Relaxed structures: amorphous Zn46In32Ga22 oxide

A learned potential made each cell by melting and quenching, and DFT then relaxed it at 0 K.

A cell of the glass, with its volume free (Ga10In14O56Zn20), relaxed in r2SCAN+rVV10:
100
Lattice="10.8149 0 0 0 10.8149 0 0 0 10.8149" pbc="T T T"
O 7.434 0.116 0.052
O 2.884 4.276 0.118
O 9.938 4.578 0.08
In 0.94 0.409 0.167
Zn 0.548 8.181 0.199
In 3.73 2.308 0.319
In 3.963 9.793 0.302
Zn 0.993 4.723 0.536
In 8.831 9.508 0.567
O 5.943 2.952 0.739
In 3.427 6.379 0.803
O 1.97 9.441 0.934
O 4.649 8.059 1.11
O 4.676 0.616 1.296
Zn 6.568 1.157 1.377
O 8.811 2.594 1.368
O 1.949 1.706 1.507
O 10.131 0.091 1.57
O 8.137 6.334 1.931
O 5.002 5.625 2.099
In 6.299 7.387 2.131
O 10.571 8.101 2.077
Ga 5.693 3.943 2.241
O 7.47 9.137 2.185
In 9.181 4.431 2.336
O 0.61 4.429 2.423
Ga 9.213 1.277 2.602
Zn 3.402 0.931 2.792
O 4.268 2.901 2.829
O 2.459 6.83 2.809
In 1.701 8.798 2.9
Zn 1.06 2.653 2.968
Ga 9.263 7.279 3.08
O 7.36 1.055 3.202
O 7.2 4.08 3.279
O 3.274 10.058 3.647
O 10.036 2.466 3.846
Zn 1.126 5.702 3.834
Zn 4.052 6.204 3.832
Ga 7.664 10.022 3.8
O 9.799 5.744 4.08
O 5.405 7.533 4.149
O 2.212 1.862 4.355
O 8.524 8.302 4.446
O 9.351 10.768 4.389
Ga 3.623 3.063 4.566
O 3.023 4.803 4.725
In 6.986 2.722 4.753
O 1.031 9.179 4.816
Zn 4.488 9.245 4.876
O 6.377 9.856 5.164
Zn 2.041 0.208 5.424
Ga 9.881 1.463 5.395
O 5.096 2.416 5.444
Zn 9.994 9.208 5.357
Zn 6.808 7.835 5.546
O 1.022 6.436 5.737
O 8.172 1.676 6.176
In 9.798 5.679 6.238
O 7.485 4.238 6.31
Ga 1.556 8.242 6.42
O 3.081 9.604 6.435
Zn 2.687 5.442 6.55
Zn 7.038 0.032 6.635
O 0.319 0.876 6.585
O 8.085 6.945 6.742
O 10.176 3.576 6.849
O 5.423 7.479 7.033
O 2.886 1.747 7.124
O 10.728 8.903 7.162
Zn 4.723 2.631 7.331
O 4.464 4.718 7.291
Ga 8.449 3.136 7.433
In 6.383 5.667 7.429
O 2.479 7.217 7.727
O 5.699 0.806 7.825
In 1.076 2.573 7.778
O 8.374 10.185 7.937
In 3.714 0.051 8.069
O 1.933 4.46 8.22
In 9.022 8.152 8.246
Zn 10.315 10.72 8.223
O 10.092 6.252 8.318
Ga 4.199 7.613 8.384
Zn 1.094 6.199 8.809
O 8.015 2.413 9.044
Zn 7.134 0.559 9.121
Ga 3.643 4.575 9.093
O 7.314 5.1 9.167
O 4.367 9.232 9.173
O 4.662 3.01 9.289
O 0.039 1.643 9.391
O 4.303 6.236 9.639
O 2.873 0.637 9.941
Zn 6.523 3.546 9.861
O 10.586 9.651 9.957
Zn 8.843 5.9 10.07
O 8.481 7.801 10.21
Zn 9.482 2.703 10.385
O 1.487 6.58 10.678

A cell of the glass, with its volume free (Ga10In14O57Zn21), relaxed in r2SCAN+rVV10:
102
Lattice="10.7835 0 0 0 10.7835 0 0 0 10.7835" pbc="T T T"
O 1.195 7.372 0.038
O 2.914 4.528 0.082
O 0.762 2.578 0.159
O 8.996 8.512 0.307
In 9.838 3.939 0.395
Ga 6.432 3.783 0.634
O 3.102 9.47 0.601
O 3.566 1.323 0.95
O 6.532 1.946 0.855
In 8 6.743 0.958
In 2.159 6.163 1.285
O 7.889 4.591 1.434
In 4.828 8.433 1.356
Zn 8.224 1.264 1.62
O 5.061 4.475 1.581
O 0.303 5.094 1.585
O 0.366 10.741 1.583
In 3.397 3.231 1.82
Zn 2.348 10.707 1.791
Zn 5.239 1.002 2.087
In 9.689 9.317 2.146
O 9.445 2.598 2.333
O 6.433 7.188 2.355
O 7.937 10.367 2.422
O 3.683 7.053 2.474
O 9.171 7.351 2.728
O 5.242 9.997 2.836
Zn 10.747 1.258 3.043
Ga 0.764 4.095 3.021
O 2.499 4.809 3.05
In 5.243 5.631 3.216
Zn 8.503 4.064 3.296
O 4.489 2.305 3.387
O 1.305 2.464 3.705
O 2.458 10.536 3.694
O 1.049 7.674 3.929
Ga 10.348 6.643 3.979
Zn 7.595 7.184 4.041
Zn 6.897 10.069 3.99
O 10.205 4.771 4.13
O 10.158 10.504 4.105
O 7.116 4.981 4.322
Zn 2.695 6.62 4.319
Zn 4.1 9.521 4.268
In 3.211 1.422 4.723
Zn 1.032 9.536 4.661
O 4.382 5.619 5.088
O 6.734 8.483 5.231
O 3.555 8.064 5.311
O 9.165 7.033 5.351
O 7.358 0.527 5.462
Ga 9.224 0.511 5.561
Zn 0.826 3.323 5.595
O 4.342 0.023 5.913
O 10.021 2.17 5.941
O 1.085 5.303 6.145
Zn 5.246 7.218 6.113
Ga 6.95 4.633 6.158
O 2.575 2.649 6.256
Zn 3.834 4.193 6.259
O 1.543 10.354 6.378
Zn 10.042 5.832 6.631
O 5.64 3.435 6.745
O 9.417 9.957 6.786
In 8.231 8.238 6.86
In 6.091 10.596 7.042
O 8.639 4.414 7.059
O 6.728 6.262 7.06
In 3.056 9.07 7.062
O 5.01 8.568 7.574
Zn 2.331 1.131 7.714
Ga 1.833 5.758 7.825
Zn 0.209 10.059 7.769
In 9.961 2.937 7.925
O 3.541 5.082 8.013
O 9.459 7.045 8.08
O 1.921 7.587 8.134
O 0.449 1.345 8.421
Ga 5.064 2.914 8.448
O 7.242 9.333 8.391
O 5.892 1.229 8.668
O 0.765 4.353 8.672
In 7.916 5.565 8.804
O 3.022 10.263 8.814
O 3.347 2.358 8.966
Ga 5.678 8.234 9.265
O 8.638 3.212 9.539
O 5.886 4.147 9.64
O 0.477 9.495 9.555
Zn 7.433 1.672 9.703
Ga 1.971 3.379 9.733
Zn 4.388 5.563 9.741
Zn 10.306 7.562 9.825
Ga 2.257 8.606 9.892
O 6.707 6.832 9.992
Zn 4.201 0.179 10.194
O 4.102 7.432 10.152
Zn 7.791 9.734 10.248
In 0.109 0.611 10.381
O 9.316 5.799 10.355
O 8.795 0.602 10.554
O 5.798 9.627 10.615

A cell of the glass, with its volume free (Ga9In15O56Zn20), relaxed in r2SCAN+rVV10:
100
Lattice="10.925 0 0 0 10.925 0 0 0 10.925" pbc="T T T"
Zn 1.147 1.43 0.476
O 8.317 7.774 0.488
O 1.163 10.488 0.548
O 3.996 0.663 0.718
Zn 8.306 1.191 0.705
O 0.348 5.039 0.921
O 3.069 5.621 0.903
O 5.43 7.011 0.907
In 10.404 9.108 0.912
O 6.985 10.669 1.353
O 5.153 3.657 1.487
Zn 2.451 9.502 1.52
O 1.933 2.576 1.685
Ga 7.109 7.202 1.739
O 1.142 7.847 1.738
Zn 5.163 10.485 1.835
In 9.432 4.698 1.879
O 8.906 2.601 1.985
Zn 1.893 4.415 2.07
In 3.862 2.244 2.33
O 7.63 5.577 2.427
In 3.943 6.908 2.426
O 3.86 9.043 2.725
Zn 6.132 4.423 2.944
O 9.637 9.01 2.854
O 6.633 8.324 3.138
In 7.882 10.005 3.077
Ga 1.008 6.926 3.348
O 2.411 5.783 3.437
O 4.722 0.696 3.459
O 10.277 6.065 3.61
Zn 8.381 2.38 3.831
O 5.119 5.968 3.876
O 3.097 3.283 4.079
O 6.6 3.153 4.308
Zn 3.907 10.05 4.433
O 7.682 0.576 4.504
O 1.268 8.23 4.651
In 10.097 8.198 4.834
In 6.445 7.222 4.898
Zn 3.636 4.966 4.96
O 9.577 3.287 5.097
In 5.734 1.405 5.224
Zn 2.414 2.023 5.302
Zn 9.571 5.233 5.301
O 10.207 10.294 5.28
O 2.384 10.86 5.361
O 8.154 8.46 5.573
O 7.736 5.729 5.816
O 5.322 10.206 5.891
Zn 6.735 4.106 6.079
In 8.409 10.498 6.23
Ga 0.776 10.627 6.202
O 4.003 1.814 6.372
O 2.752 6.332 6.379
Zn 2.256 8.194 6.404
O 4.929 4.722 6.482
O 10.492 6.665 6.471
O 0.708 1.545 6.71
Ga 9.92 2.511 6.728
O 5.846 7.582 6.904
O 6.524 2.416 7.043
In 1.133 5.271 7.147
Zn 3.675 0.112 7.157
Zn 7.845 7.119 7.189
O 8.899 1.209 7.461
Zn 4.449 6.283 7.513
O 0.823 9.271 7.502
Zn 4.37 3.264 7.612
O 2.312 3.615 7.57
O 10.358 3.99 7.721
Ga 5.524 9.337 7.68
O 3.512 9.131 7.761
O 7.353 10.149 7.968
Ga 7.066 1.171 8.309
Ga 1.528 2.166 8.336
Zn 10.581 7.621 8.317
O 5.27 0.379 8.636
O 8.667 7.636 8.768
O 2.57 0.712 8.931
O 0.749 5.929 9.097
O 3.866 6.301 9.338
In 1.888 9.654 9.365
O 4.315 2.988 9.547
O 5.908 8.701 9.484
O 6.424 5.228 9.664
O 0.496 2.342 9.843
Ga 4.247 1.192 9.918
In 10.665 4.246 9.856
O 7.398 1.808 10.01
Zn 7.275 3.62 10.021
O 0.339 8.327 10.039
In 7.829 9.351 9.96
Zn 7.987 6.32 10.051
Ga 4.642 7.702 10.254
In 4.605 4.732 10.663
O 8.839 4.653 10.684
In 1.606 6.738 10.826
O 3.073 8.537 10.759
O 9.252 10.549 10.827

A cell of the glass, with its volume free (Ga10In14O57Zn21), relaxed in r2SCAN+rVV10:
102
Lattice="10.9945 0 0 0 10.9945 0 0 0 10.9945" pbc="T T T"
In 4.631 4.032 0.003
In 10.873 1.571 0.146
O 0.617 7.945 0.182
O 1.532 10.623 0.287
Zn 10.543 4.507 0.626
O 5.651 5.979 0.763
Zn 7.739 3.045 0.947
O 2.978 5.126 0.918
In 5.604 0.786 0.999
O 8.64 9.298 0.965
O 7.695 1.002 1.149
Ga 4.436 7.352 1.103
In 9.797 7.498 1.322
O 0.751 3.123 1.608
O 5.584 3.053 1.696
O 5.379 8.816 1.809
In 1.545 9.106 1.784
O 10.507 0.629 2.068
Ga 8.894 10.834 2.072
O 10.585 5.694 2.169
Zn 7.151 8.618 2.224
Ga 2.145 4.197 2.288
Zn 6.141 4.97 2.373
O 7.874 4.167 2.545
O 3.153 7.801 2.471
O 5.111 0.26 2.946
O 8.274 7.304 2.918
O 0.089 8.274 3.01
Zn 10.932 2.19 3.133
Ga 4.239 9.534 3.124
O 2.545 10.397 3.119
Zn 4.803 2.306 3.329
Zn 8.959 5.491 3.348
O 3.1 3.047 3.406
O 8 10.072 3.5
O 1.885 5.401 3.669
O 5.335 5.855 3.83
Ga 0.456 6.616 3.834
Zn 6.704 0.248 4.162
O 9.632 2.858 4.335
Zn 7.8 3.27 4.35
In 3.493 6.698 4.371
O 6.324 2.121 4.549
Zn 8.739 8.314 4.623
Ga 2.129 0.189 4.704
O 4.478 8.675 4.742
O 1.015 1.671 4.803
O 9.873 6.392 4.856
Zn 2.641 2.893 5.246
Ga 6.257 6.011 5.449
O 1.631 7.031 5.447
O 3.626 1.065 5.53
O 7.705 4.883 5.537
O 7.03 7.677 5.768
In 10.613 2.52 6.103
Ga 5.719 8.9 6.142
O 9.274 9.552 6.056
O 1.853 10.093 6.131
O 6.314 10.717 6.092
Zn 5.378 1.625 6.179
O 4.615 5.825 6.367
Ga 9.242 5.502 6.487
Zn 1.459 5.45 6.706
O 10.781 4.442 6.785
O 2.442 3.762 6.916
In 1.356 8.336 7.014
Zn 3.52 10.533 6.956
In 8.137 0.041 7.158
O 9.121 1.853 7.267
Zn 4.33 4.168 7.489
O 10.03 6.906 7.521
O 4.456 8.819 7.49
O 5.62 2.797 7.618
Ga 9.47 8.629 7.661
Zn 4.211 6.825 8.046
O 2.212 6.776 8.136
O 8.422 4.961 8.282
O 0.112 9.24 8.317
O 8.007 9.347 8.489
O 3.975 0.169 8.631
In 8.167 2.981 8.873
O 7.307 1.07 8.957
Zn 5.413 1.411 8.998
Zn 1.841 3.752 8.973
O 5.831 7.156 9.03
Zn 10.033 5.822 9.164
O 3.602 4.679 9.276
Zn 5.041 8.951 9.468
O 1.253 2.075 9.615
O 0.61 5.034 9.953
In 7.101 5.921 9.965
O 9.914 0.058 10.135
In 2.713 0.731 10.073
Zn 0.195 9.615 10.157
O 6.718 3.844 10.294
In 2.087 6.477 10.312
In 7.946 10.465 10.269
O 5.875 10.299 10.549
O 3.552 7.957 10.593
O 4.346 1.88 10.688
O 8.968 6.37 10.735
O 9.398 3.098 10.771

A cell of the glass, with its volume free (Ga10In14O56Zn20), relaxed in r2SCAN+rVV10:
100
Lattice="10.6861 0 0 0 10.6861 0 0 0 10.6861" pbc="T T T"
O 2.79 0.943 0.046
Zn 7.301 0.67 0.124
O 10.299 7.562 0.104
O 2.335 8.444 0.324
Ga 6.287 8.517 0.338
Zn 4.389 2.443 0.537
In 1.814 4.414 0.492
In 3.775 6.794 0.57
O 7.417 6.894 0.811
O 0.279 0.087 0.93
O 7.736 9.552 0.89
In 9.306 5.777 0.978
O 5.188 5.213 1.054
In 3.607 9.889 1.087
Zn 0.486 8.871 1.322
Zn 7.139 3.435 1.535
Ga 1.691 1.32 1.625
O 2.751 2.979 1.682
O 4.869 8.218 1.737
O 7.763 1.584 1.794
O 2.562 5.733 2.044
Zn 9.552 0.943 2.131
O 5.436 2.724 2.36
Zn 6.539 6.119 2.475
O 0.305 2.15 2.564
O 2.658 0.105 2.706
O 7.978 4.798 2.651
O 10.475 5.665 2.729
Ga 7.673 9.348 2.724
In 4.007 4.261 2.886
O 1.355 8.391 2.954
Ga 1.313 6.58 3.17
Ga 6.464 1.431 3.29
O 9.292 10.029 3.27
O 6.173 10.284 3.331
O 7.087 7.781 3.544
Zn 4.993 7.978 3.677
O 5.018 5.868 3.849
Ga 2.094 9.67 4.189
Zn 1.127 2.267 4.255
In 9.189 4.679 4.306
O 7.868 1.947 4.483
O 2.84 3.427 4.493
O 3.74 8.923 4.772
Zn 8.967 0.337 4.865
O 5.407 1.393 5.031
O 1.684 6.365 4.974
O 0.028 3.587 5.233
Zn 8.112 7.94 5.229
O 1.964 0.749 5.31
Zn 5.838 10.14 5.361
O 9.456 6.523 5.502
O 0.769 9.041 5.525
Zn 1.746 4.604 5.643
O 7.511 4.315 5.75
In 5.577 5.433 5.797
In 3.633 2.043 5.873
Ga 6.737 2.573 5.882
O 7.799 9.749 5.898
Ga 0.407 7.292 5.984
O 6.915 6.891 6.317
O 9.894 0.87 6.474
O 5.003 3.565 6.545
Zn 3.495 8.358 6.645
Zn 10.348 2.674 6.947
O 4.247 6.579 7.074
O 5.164 9.462 7.085
In 0.994 10.471 7.068
Zn 8.392 5.615 7.203
O 6.877 1.578 7.489
O 1.963 4.049 7.456
In 8.422 0.035 7.766
O 3.67 1.247 7.812
O 0.423 6.769 7.752
O 9.466 4.062 7.912
In 6.166 7.796 7.964
O 2.348 9.148 7.967
In 3.69 4.946 8.312
Zn 0.47 4.963 8.45
O 0.841 1.511 8.484
In 5.284 0.19 8.622
O 10.198 9.538 8.617
Zn 6.27 3.042 8.651
O 5.762 4.817 8.767
O 7.909 6.624 8.847
O 7.274 9.406 8.935
Ga 2.525 1.881 9.09
In 1.284 7.91 9.269
Zn 8.893 8.205 9.531
O 8.78 1.316 9.593
Zn 9.112 3.223 9.643
Zn 10.507 0.417 9.822
O 3.234 3.436 9.797
O 2.439 6.005 9.759
O 5.374 7.302 9.852
O 5.818 1.814 10.055
Ga 6.622 5.718 10.161
O 10.618 4.449 10.405
O 5.203 10.003 10.507
O 7.859 4.31 10.649

A cell of the glass, with its volume free (Ga10In14O56Zn20), relaxed in r2SCAN+rVV10:
100
Lattice="10.6987 0 0 0 10.6987 0 0 0 10.6987" pbc="T T T"
O 5.324 10.521 0.027
O 7.284 2.25 0.111
In 9.073 3.358 0.182
Ga 1.797 9.991 0.237
O 2.679 6.157 0.424
O 2.681 2.504 0.559
O 0.166 4.621 0.615
O 5.738 7.435 0.73
In 9.463 0.4 0.941
Zn 7.504 8.265 0.96
O 4.885 4.501 1.135
O 3.058 8.965 1.069
Zn 9.557 6.022 1.164
O 7.94 4.772 1.35
O 0.766 10.668 1.672
In 2.854 4.266 1.792
Zn 4.664 9.813 1.779
O 8.319 9.727 1.886
Zn 2.08 1.382 2.036
In 2.004 7.442 2.048
O 9.275 2.112 2.13
O 10.582 7.437 2.055
In 6.234 5.77 2.168
O 7.634 7.333 2.83
O 3.63 0.532 2.856
Zn 7.779 3.379 2.872
O 1.317 2.811 3.107
O 2.226 5.723 3.269
Ga 9.329 8.016 3.3
O 5.796 9.7 3.305
O 4.852 6.764 3.473
Zn 5.053 1.665 3.589
Ga 10.231 2.61 3.641
O 3.889 3.315 3.589
Zn 0.697 9.914 3.584
Zn 7.587 10.55 3.566
O 6.944 1.755 3.742
O 9.574 4.368 3.682
O 2.175 8.594 3.89
O 6.778 4.712 3.984
Ga 6.081 8.043 4.022
O 9.585 9.643 4.187
In 0.566 5.297 4.469
Ga 2.497 2.432 4.624
O 1.355 0.68 4.768
Zn 5.136 4.179 4.849
O 9.901 6.962 4.768
In 3.381 10.124 4.805
In 3.367 6.869 4.981
In 8.2 5.721 5.238
O 9.614 2.049 5.305
O 7.264 7.768 5.409
O 3.866 1.384 5.478
O 4.581 8.541 5.535
O 1.589 3.65 5.648
O 7.359 10.414 5.746
In 7.603 1.803 5.883
Zn 8.928 9.137 5.999
O 1.655 6.421 6.107
O 4.137 5.229 6.224
O 5.923 2.994 6.299
O 10.01 4.987 6.388
Ga 0.847 0.287 6.525
Zn 10.569 3.216 6.671
In 6.19 8.962 6.841
O 2.334 9.923 6.776
Ga 10.678 6.65 6.906
O 7.23 5.432 6.984
Zn 2.451 4.746 7.078
Zn 4.746 1.736 7.185
O 9.2 7.644 7.383
O 10.098 10.142 7.356
Zn 5.601 4.607 7.464
O 0.545 1.726 7.69
O 5.102 10.56 7.841
O 8.039 1.656 7.948
Ga 3.368 9.912 8.263
Ga 9.638 0.939 8.518
O 1.727 4.039 8.71
O 0.604 6.607 8.696
O 6.779 8.241 8.664
In 7.731 6.21 8.797
O 3.686 8.239 8.935
O 5.045 2.298 9.068
O 9.206 4.581 9.154
In 9.659 8.602 9.157
O 5.807 5.239 9.307
In 6.714 0.799 9.388
Zn 1.53 2.263 9.508
Ga 0.319 4.968 9.489
O 2.545 0.364 9.571
Zn 2.111 7.376 9.601
O 8.672 10.395 9.746
Zn 5.344 8.64 9.915
O 0.78 8.831 10.041
O 10.357 1.721 10.148
Zn 5.937 3.59 10.392
Zn 4.069 1.378 10.471
Zn 4.534 6.075 10.523
O 8.689 7.222 10.451
